Relaxed surfaces of HfO2 (P42/nmc)

Miller indices refer to the conventional cell with roughly a = 3.6 Å, c = 5.2 Å. A slab's termination, or an adsorbate's site, needn't be the most stable one. Unless it was free, the lattice is the bulk crystal's, which may come from another functional.

A (102) slab (10 Hf and 20 O atoms), relaxed in r2SCAN:
30
Lattice="3.5768 0 0 0 8.8454 0 0 0 24.467" pbc="T T F"
O 2.683 0.839 6.728
Hf 0.894 0.455 7.419
O 0.894 7.344 7.393
O 0.894 2.639 7.785
O 2.683 5.322 8.192
Hf 2.683 3.391 8.504
Hf 0.894 6.334 9.014
O 0.894 0.209 9.487
O 0.894 4.278 9.747
O 2.683 7.133 10.039
O 2.683 2.327 10.252
Hf 2.683 0.258 10.71
Hf 0.894 3.352 11.509
O 0.894 1.156 11.895
O 0.894 5.567 12.055
O 2.683 3.78 12.412
O 2.683 8.191 12.572
Hf 2.683 5.995 12.958
Hf 0.894 0.244 13.757
O 0.894 7.02 14.215
O 0.894 2.214 14.428
O 2.683 5.07 14.719
O 2.683 0.293 14.98
Hf 2.683 3.013 15.453
Hf 0.894 5.957 15.963
O 0.894 4.026 16.275
O 2.683 6.708 16.682
Hf 2.683 0.047 17.048
O 2.683 2.003 17.074
O 0.894 8.508 17.739
